Relaxed surfaces of YB3F12 (P63/m)

Miller indices refer to the conventional cell with roughly a = 9.1 Å, c = 5.5 Å. A slab's termination, or an adsorbate's site, needn't be the most stable one. Unless it was free, the lattice is the bulk crystal's, which may come from another functional.

A (10-10) slab (12 B, 48 F and 4 Y atoms), relaxed in r2SCAN:
64
Lattice="5.5793 0 0 0 8.8964 0 0 0 31.2157" pbc="T T F"
F 4.184 0.141 7.679
F 4.184 2.425 7.985
B 4.184 1.201 8.501
F 3.007 1.073 9.421
F 5.362 1.073 9.421
F 4.184 5.493 9.372
F 1.395 3.704 9.533
F 3.021 7.395 9.905
F 5.348 7.395 9.905
B 4.184 6.582 10.13
Y 1.395 0.028 10.554
B 1.395 3.584 10.852
F 1.395 2.223 11.292
F 0.254 4.205 11.458
F 2.536 4.205 11.458
F 4.184 6.278 11.534
F 1.395 7.101 11.995
F 3.042 0.284 12.113
F 5.327 0.284 12.113
F 4.184 2.269 12.223
B 4.184 0.925 12.697
Y 4.184 4.471 13.03
B 1.395 6.79 13.388
F 0.252 5.958 13.616
F 2.538 5.958 13.616
F 4.184 0.837 14.021
F 0.254 3.239 14.047
F 2.536 3.239 14.047
F 1.395 7.869 14.159
B 1.395 3.019 14.887
F 1.395 1.806 15.426
F 4.184 4.835 15.356
F 4.184 7.09 15.79
F 1.395 4.061 15.859
B 4.184 5.877 16.328
F 4.184 1.027 17.057
F 3.044 5.658 17.169
F 5.325 5.658 17.169
F 1.395 8.059 17.195
F 3.041 2.938 17.6
F 5.328 2.938 17.6
B 4.184 2.106 17.828
Y 1.395 4.425 18.186
B 1.395 7.972 18.518
F 1.395 6.628 18.992
F 0.252 8.613 19.102
F 2.537 8.613 19.102
F 4.184 1.795 19.221
F 1.395 2.618 19.682
F 3.044 4.691 19.758
F 5.325 4.691 19.758
F 4.184 6.674 19.924
B 4.184 5.313 20.363
Y 4.184 8.869 20.662
B 1.395 2.315 21.086
F 0.231 1.501 21.311
F 2.558 1.501 21.311
F 4.184 5.193 21.682
F 1.395 3.404 21.844
F 0.217 7.823 21.795
F 2.572 7.823 21.795
B 1.395 7.695 22.715
F 1.395 6.471 23.23
F 1.395 8.756 23.537

A (10-11) slab (18 B, 72 F and 6 Y atoms), relaxed in r2SCAN with the first 50 atoms held:
96
Lattice="8.8964 0 0 4.4482 9.5125 0 0 0 30.6052" pbc="T T F"
F 6.258 0.8 12.037
F 10.695 5.598 12.006
F 11.847 8.323 12.068
F 5.945 3.428 12.169
B 3.005 5.152 12.329
F 5.679 7.948 12.339
F 9.163 1.875 12.668
F 7.86 4.529 12.781
B 11.013 9.184 12.854
B 6.78 3.906 13.232
F 9.933 8.56 13.306
F 4.181 1.702 13.419
F 3.218 5.141 13.747
B 5.891 7.937 13.757
F 7.399 0.149 13.917
F 7.087 2.777 14.049
F 5.945 4.767 14.018
F 7.098 7.491 14.08
F 5.679 9.288 14.189
F 4.838 7.158 14.321
F 2.2 2.231 14.445
B 3.56 1.881 14.698
Y 8.896 1.567 14.926
F 9.659 6.037 15.133
F 4.181 3.041 15.268
F 9.163 3.809 15.337
F 3.686 0.812 15.472
Y 4.448 5.283 15.679
B 9.785 4.968 15.907
F 2.249 4.619 16.16
F 12.955 9.204 16.284
F 12.114 7.074 16.417
F 10.695 8.871 16.525
F 7.399 2.083 16.587
F 6.258 4.072 16.556
F 5.945 6.7 16.688
B 11.902 8.425 16.848
F 1.23 1.708 16.858
F 9.163 5.148 17.186
F 7.86 7.802 17.299
B 6.565 2.943 17.373
F 5.485 2.32 17.825
B 6.78 7.178 17.751
F 4.181 4.974 17.938
B 1.443 1.697 18.276
F 12.114 8.413 18.266
F 7.399 3.422 18.436
F 5.945 8.039 18.537
F 2.65 1.251 18.599
F 7.087 6.05 18.568
F 6.278 0.313 7.511
F 5.433 4.976 7.85
F 8.033 1.415 8.492
B 6.934 0.657 8.614
F 8.489 8.491 8.613
B 4.981 5.172 9.081
F 3.802 6.026 9.11
F 3.273 1.072 9.255
F 11.812 8.882 9.321
B 7.829 9.18 9.531
F 6.006 1.305 9.569
F 4.682 3.933 9.739
F 6.492 8.64 9.696
F 5.869 5.947 9.902
Y 4.489 7.812 10.446
F 9.637 2.778 10.611
F 8.475 9.188 10.813
F 0.261 0.543 10.859
Y 4.478 1.983 11.103
B 0.882 1.71 11.389
F 2.25 1.396 11.635
F 4.044 5.955 11.771
F 3.233 3.81 11.899
F 10.112 3.039 18.707
F 9.301 0.895 18.834
F 11.094 5.453 18.97
B 3.566 5.139 19.216
Y 8.866 4.866 19.502
F 4.187 6.306 19.747
F 9.318 7.174 19.792
F 3.708 4.071 19.994
Y 4.408 8.55 20.159
F 7.475 0.902 20.704
F 8.663 2.916 20.866
F 11.3 7.722 20.909
F 7.339 5.544 21.036
B 9.964 7.182 21.074
F 5.981 7.48 21.284
F 10.072 5.777 21.35
F 0.647 0.823 21.496
B 8.363 1.678 21.524
B 6.41 6.192 21.991
F 9.303 7.87 21.992
F 5.312 5.434 22.113
F 7.912 1.873 22.755
F 7.066 6.536 23.095

A (11-20) slab (18 B, 72 F and 6 Y atoms), relaxed in r2SCAN:
96
Lattice="5.5793 0 0 0 15.409 0 0 0 31.02" pbc="T T F"
F 1.395 12.853 7.591
F 4.184 0.23 8.331
F 4.184 4.036 8.706
B 1.395 13.496 8.753
F 1.395 14.84 8.76
B 4.184 0.716 9.562
F 0.216 13.04 9.555
F 2.574 13.04 9.555
F 3.03 1.522 9.838
F 5.339 1.522 9.838
B 4.184 4.556 9.943
F 4.184 5.878 10.087
F 4.184 15.082 10.563
F 3.007 3.998 10.681
F 5.362 3.998 10.681
Y 1.395 2.515 11.133
Y 4.184 12.832 11.083
F 0.231 11.166 11.325
F 2.558 11.166 11.325
F 1.395 0.236 11.524
F 1.395 9.27 11.868
B 1.395 10.596 11.947
F 1.395 6.202 12.081
F 0.252 13.825 12.298
F 2.538 13.825 12.298
B 1.395 14.658 12.544
F 3.042 1.967 12.626
F 5.327 1.967 12.626
F 1.395 4.048 12.878
F 4.184 7.879 12.853
B 1.395 5.447 13.168
F 1.395 11.07 13.299
F 4.184 11.996 13.264
B 4.184 2.232 13.449
F 4.184 3.634 13.709
F 1.395 15.163 13.769
F 0.253 5.689 14.003
F 2.536 5.689 14.003
B 4.184 8.416 14.066
F 3.043 9.254 14.287
F 5.325 9.254 14.287
F 4.184 1.499 14.555
B 4.184 12.441 14.62
F 4.184 13.764 14.729
F 4.184 7.445 15.11
F 3.043 11.845 15.245
F 5.326 11.845 15.245
Y 4.184 5.139 15.505
Y 1.395 10.27 15.515
F 0.253 3.564 15.775
F 2.537 3.564 15.775
F 1.395 7.964 15.91
F 1.395 1.645 16.291
B 1.395 2.968 16.4
F 1.395 13.91 16.465
F 0.254 6.155 16.733
F 2.536 6.155 16.733
B 1.395 6.993 16.954
F 3.043 9.72 17.017
F 5.326 9.72 17.017
F 4.184 0.246 17.251
F 1.395 11.775 17.311
B 1.395 13.177 17.571
F 4.184 4.339 17.721
F 1.395 3.413 17.756
B 4.184 9.962 17.852
F 4.184 11.361 18.142
F 1.395 7.53 18.167
F 0.252 13.442 18.394
F 2.537 13.442 18.394
B 4.184 0.751 18.476
F 3.042 1.584 18.722
F 5.327 1.584 18.722
F 4.184 9.207 18.94
B 4.184 4.813 19.073
F 4.184 6.139 19.152
F 4.184 15.173 19.496
F 3.021 4.243 19.695
F 5.348 4.243 19.695
Y 1.395 2.577 19.937
Y 4.184 12.894 19.888
F 0.218 11.411 20.339
F 2.572 11.411 20.339
F 1.395 0.327 20.457
F 1.395 9.531 20.933
B 1.395 10.853 21.077
F 0.24 13.887 21.182
F 2.549 13.887 21.182
F 3.006 2.369 21.465
F 5.363 2.369 21.465
B 1.395 14.693 21.458
F 4.184 0.569 22.26
B 4.184 1.913 22.267
F 1.395 11.373 22.314
F 1.395 15.179 22.69
F 4.184 2.556 23.429

A (21-30) slab (24 B, 96 F and 8 Y atoms), relaxed in r2SCAN:
128
Lattice="5.5793 0 0 0 23.5376 0 0 0 31.2955" pbc="T T F"
F 1.395 20.863 7.375
B 1.395 21.271 8.639
F 4.184 23.46 8.642
F 1.395 22.588 8.905
F 0.216 20.669 9.338
F 2.574 20.669 9.338
F 4.184 3.581 9.744
B 4.184 0.16 9.945
F 3.03 0.895 10.373
F 5.339 0.895 10.373
F 1.395 13.261 10.591
F 0.231 18.49 10.716
F 2.558 18.49 10.716
F 4.184 22.479 10.723
Y 4.184 20.173 10.799
F 1.395 16.524 10.877
F 1.395 10.998 11.024
B 4.184 3.855 11.058
B 1.395 17.809 11.214
F 4.184 5.123 11.456
B 1.395 12.263 11.469
F 4.184 14.921 11.62
F 3.007 3.164 11.675
F 5.362 3.164 11.675
Y 1.395 1.624 11.835
F 1.395 22.849 11.78
F 0.252 20.913 12.182
F 2.537 20.913 12.182
F 0.218 12.434 12.382
F 2.572 12.434 12.382
F 1.395 18.01 12.633
B 1.395 21.682 12.587
F 4.184 18.933 12.776
B 4.184 15.25 12.903
F 3.042 0.8 13.198
F 5.327 0.8 13.198
F 3.043 16.037 13.264
F 5.326 16.037 13.264
F 1.395 5.064 13.483
F 0.23 10.149 13.646
F 2.56 10.149 13.646
F 1.395 8.178 13.747
F 1.395 2.793 13.841
Y 4.184 11.805 13.795
F 4.184 14.117 13.775
F 1.395 21.937 13.887
B 4.184 0.9 14.057
B 1.395 9.454 14.113
B 4.184 19.113 14.192
B 1.395 4.108 14.399
F 4.184 6.477 14.491
F 4.184 20.391 14.55
F 4.184 2.224 14.586
F 1.395 14.465 14.638
Y 1.395 16.812 14.659
F 3.042 18.409 14.692
F 5.327 18.409 14.692
F 4.184 23.503 14.999
F 0.253 12.553 15.182
F 2.536 12.553 15.182
F 0.254 4.182 15.266
F 2.535 4.182 15.266
F 1.395 9.618 15.541
B 1.395 13.351 15.525
B 4.184 6.824 15.771
F 4.184 10.557 15.754
F 3.044 15.994 16.029
F 5.325 15.994 16.029
F 3.043 7.622 16.114
F 5.326 7.622 16.114
F 1.395 20.21 16.297
F 0.253 1.766 16.604
F 2.537 1.766 16.604
Y 4.184 3.363 16.637
F 4.184 5.71 16.658
F 1.395 17.951 16.71
F 1.395 23.322 16.746
F 1.395 13.698 16.805
B 4.184 16.067 16.896
B 1.395 1.062 17.104
B 4.184 10.721 17.182
B 1.395 19.275 17.238
F 4.184 21.775 17.409
F 1.395 6.058 17.521
Y 1.395 8.37 17.501
F 4.184 11.997 17.549
F 4.184 17.382 17.455
F 3.019 10.026 17.65
F 5.349 10.026 17.65
F 4.184 15.111 17.812
F 0.254 4.138 18.031
F 2.536 4.138 18.031
F 0.252 19.376 18.097
F 2.537 19.376 18.097
B 1.395 4.925 18.392
F 1.395 1.242 18.52
F 4.184 2.165 18.663
B 4.184 22.031 18.709
F 3.007 7.741 18.914
F 5.362 7.741 18.914
F 3.042 22.8 19.113
F 5.327 22.8 19.113
Y 4.184 18.551 19.46
F 4.184 20.864 19.516
F 0.217 17.011 19.62
F 2.573 17.011 19.62
F 1.395 5.254 19.676
B 4.184 7.912 19.826
F 1.395 15.052 19.84
B 4.184 2.366 20.082
B 1.395 16.32 20.237
F 4.184 9.177 20.272
F 4.184 3.651 20.419
Y 1.395 0.002 20.496
F 3.021 1.685 20.58
F 5.348 1.685 20.58
F 1.395 21.234 20.573
F 4.184 6.914 20.704
F 0.24 19.28 20.923
F 2.549 19.28 20.923
B 1.395 20.015 21.351
F 1.395 16.594 21.551
F 3.005 23.044 21.958
F 5.363 23.044 21.958
F 4.184 21.124 22.391
F 1.395 20.252 22.653
B 4.184 22.441 22.656
F 4.184 22.85 23.921

A (12-30) slab (24 B, 96 F and 8 Y atoms), relaxed in r2SCAN:
128
Lattice="5.5793 0 0 0 23.5376 0 0 0 30.178" pbc="T T F"
F 4.184 21.206 7.632
F 1.395 14.49 7.785
F 4.184 17.374 7.982
F 1.395 16.669 8.54
F 4.184 23.266 8.664
B 1.395 15.351 8.797
B 4.184 21.94 8.755
B 4.184 18.088 9.097
F 3.03 18.931 9.213
F 5.339 18.931 9.213
F 3.006 21.522 9.583
F 5.363 21.522 9.583
F 0.216 15.06 9.673
F 2.574 15.06 9.673
F 4.184 17.256 10.28
Y 1.395 20.151 10.298
F 1.395 0.439 10.581
F 4.184 6.061 10.569
F 4.184 2.151 11.017
F 1.395 17.985 11.111
Y 4.184 15.146 11.214
F 4.184 8.111 11.621
B 4.184 6.783 11.699
F 1.395 21.985 11.729
F 0.231 13.554 11.764
F 2.559 13.554 11.764
B 1.395 23.411 11.778
F 3.042 19.889 11.87
F 5.327 19.889 11.87
B 4.184 2.93 12.091
F 3.021 3.772 12.146
F 5.348 3.772 12.146
F 0.252 16.348 12.22
F 2.538 16.348 12.22
B 1.395 17.213 12.302
F 3.008 6.357 12.523
F 5.361 6.357 12.523
B 1.395 13.118 12.484
F 0.254 0.254 12.561
F 2.535 0.254 12.561
B 4.184 20.295 12.633
F 4.184 21.721 12.64
F 1.395 11.8 12.666
F 4.184 2.184 13.317
Y 1.395 5.001 13.263
F 1.395 8.752 13.366
F 1.395 17.943 13.407
F 4.184 14.736 13.515
F 1.395 13.846 13.717
F 4.184 10.648 13.843
F 4.184 19.769 13.851
F 1.395 2.821 14.036
Y 4.184 23.522 14.131
B 1.395 8.277 14.601
F 4.184 16.751 14.615
F 1.395 6.848 14.654
F 0.253 22.022 14.688
F 2.537 22.022 14.688
F 3.042 4.742 14.824
F 5.327 4.742 14.824
B 4.184 15.432 14.762
B 4.184 11.397 14.939
F 3.043 12.255 15.01
F 5.326 12.255 15.01
F 0.253 1.195 15.168
F 2.536 1.195 15.168
B 1.395 2.053 15.239
F 0.253 8.708 15.354
F 2.537 8.708 15.354
B 1.395 21.556 15.416
F 4.184 6.602 15.524
F 3.043 14.966 15.49
F 5.326 14.966 15.49
B 4.184 5.173 15.577
F 1.395 20.237 15.563
Y 1.395 13.466 16.047
F 4.184 10.629 16.142
F 1.395 2.802 16.335
F 1.395 17.218 16.327
F 4.184 23.141 16.461
F 1.395 22.252 16.663
F 4.184 4.698 16.812
F 4.184 19.045 16.771
Y 4.184 8.449 16.915
F 1.395 11.266 16.861
F 4.184 1.65 17.512
F 1.395 15.267 17.538
B 1.395 16.693 17.545
F 3.044 13.196 17.616
F 5.325 13.196 17.616
B 4.184 0.332 17.694
F 0.219 7.093 17.655
F 2.571 7.093 17.655
B 4.184 19.775 17.876
F 0.231 9.678 18.032
F 2.559 9.678 18.032
F 3.042 20.64 17.958
F 5.327 20.64 17.958
B 1.395 10.52 18.087
F 0.252 17.099 18.308
F 2.538 17.099 18.308
B 4.184 13.576 18.4
F 4.184 15.003 18.449
F 3.021 23.434 18.414
F 5.348 23.434 18.414
B 1.395 6.667 18.479
F 1.395 5.339 18.557
Y 1.395 21.842 18.964
F 4.184 19.002 19.067
F 1.395 11.299 19.161
F 1.395 7.389 19.609
F 4.184 13.011 19.597
Y 4.184 16.837 19.88
F 1.395 19.731 19.898
F 3.005 21.927 20.505
F 5.363 21.927 20.505
F 0.217 15.466 20.595
F 2.573 15.466 20.595
F 0.24 18.056 20.965
F 2.549 18.056 20.965
B 1.395 18.9 21.081
B 1.395 15.047 21.423
B 4.184 21.637 21.381
F 1.395 13.721 21.514
F 4.184 20.318 21.638
F 1.395 19.614 22.196
F 4.184 22.497 22.393
F 1.395 15.782 22.546

A (20-21) slab (24 B, 96 F and 8 Y atoms), relaxed in r2SCAN with the first 66 atoms held:
128
Lattice="8.8964 0 0 4.4482 13.5599 0 0 0 30.7213" pbc="T T F"
F 5.945 7.831 12.117
F 7.399 1.565 12.264
F 1.23 1.303 12.644
F 4.181 4.741 12.574
B 6.565 2.639 12.718
F 9.659 9.4 12.745
F 7.087 5.966 12.81
F 12.955 12.77 12.775
F 10.695 12.536 13.113
F 5.485 2.201 13.352
F 2.2 5.582 13.365
Y 4.448 8.871 13.511
F 7.399 3.444 13.561
F 12.114 10.806 13.61
B 11.902 12.223 13.566
B 3.56 5.337 13.72
F 9.163 7.367 13.68
B 9.785 8.65 13.831
F 1.23 3.181 13.942
F 4.181 6.62 13.871
B 1.443 1.764 13.985
Y 8.896 5.116 14.04
F 5.945 10.543 13.99
F 11.145 8.405 14.186
F 7.86 11.786 14.2
F 2.65 1.451 14.438
F 6.258 8.022 14.742
F 9.286 1.218 14.777
F 3.686 4.587 14.806
B 6.78 11.348 14.833
F 12.114 12.685 14.907
F 9.163 9.246 14.978
F 5.945 12.422 15.287
F 7.399 6.156 15.434
F 4.181 9.332 15.744
F 10.127 5.894 15.814
F 5.21 0.432 15.915
F 8.507 3.801 15.945
B 6.565 7.23 15.888
F 7.087 10.557 15.98
F 6.247 3.567 16.283
F 5.485 6.793 16.522
F 11.096 10.173 16.535
B 7.453 3.254 16.736
F 7.399 8.035 16.731
Y 4.448 13.462 16.681
F 7.666 1.837 16.78
B 3.56 9.928 16.89
F 9.163 11.958 16.85
F 4.181 11.211 17.041
B 9.785 13.241 17.001
F 10.127 7.773 17.112
F 1.497 1.575 17.16
B 10.339 6.355 17.155
Y 8.896 9.707 17.21
F 3.412 2.817 17.37
F 11.145 12.996 17.356
F 2.65 6.043 17.608
F 9.286 5.809 17.947
F 6.258 12.613 17.912
B 2.332 2.38 18.003
F 3.686 9.178 17.976
F 4.715 0.277 18.148
F 7.666 3.716 18.077
F 1.497 3.453 18.457
F 7.399 10.748 18.604
F 6.268 1.568 7.474
F 8.023 2.922 8.068
B 6.919 2.247 8.415
F 3.91 0.644 8.796
F 3.246 2.867 8.866
F 5.97 3.195 9.074
F 7.316 1.276 9.51
B 3.302 1.579 9.504
F 5.7 10.702 9.467
F 9.705 4.807 9.577
F 4.156 8.199 9.598
F 1.948 1.184 9.823
F 10.804 7.831 9.94
F 3.415 6.112 10.228
F 12.841 12.049 10.166
B 3.172 7.617 10.298
Y 4.442 4.179 10.419
B 5.145 11.268 10.526
F 3.977 1.897 10.736
F 9.083 2.881 10.67
B 9.773 4.127 10.713
F 5.965 5.917 10.805
Y 8.925 0.586 10.9
F 7.852 7.2 11.022
F 2.223 3.84 11.099
F 5.954 12.335 11.075
F 6.252 3.418 11.581
B 6.77 6.754 11.648
F 4.804 10.361 11.551
F 3.332 7.936 11.729
F 9.178 4.825 11.812
F 8.615 0.193 18.909
F 10.012 10.642 18.993
F 2.644 1.6 19.14
B 6.575 11.824 19.073
F 8.54 8.217 19.17
F 6.673 1.179 19.622
F 7.391 6.244 19.647
F 5.493 11.378 19.699
Y 8.868 4.432 19.821
F 7.38 12.662 19.917
B 8.02 0.891 20.008
F 4.92 3.122 19.986
F 8.71 2.138 20.051
B 8.2 7.311 20.195
Y 4.454 0.839 20.302
B 10.172 10.961 20.423
F 9.93 12.466 20.493
F 9.4 6.53 20.555
F 11.437 10.747 20.781
F 6.948 3.834 20.898
F 8.088 0.212 21.144
F 9.189 10.38 21.123
B 5.595 3.439 21.218
F 1.581 3.743 21.211
F 7.645 7.877 21.254
F 2.927 1.824 21.647
F 5.65 2.152 21.855
F 4.986 4.375 21.926
B 1.977 2.771 22.306
F 0.873 2.096 22.653
F 2.628 3.45 23.247
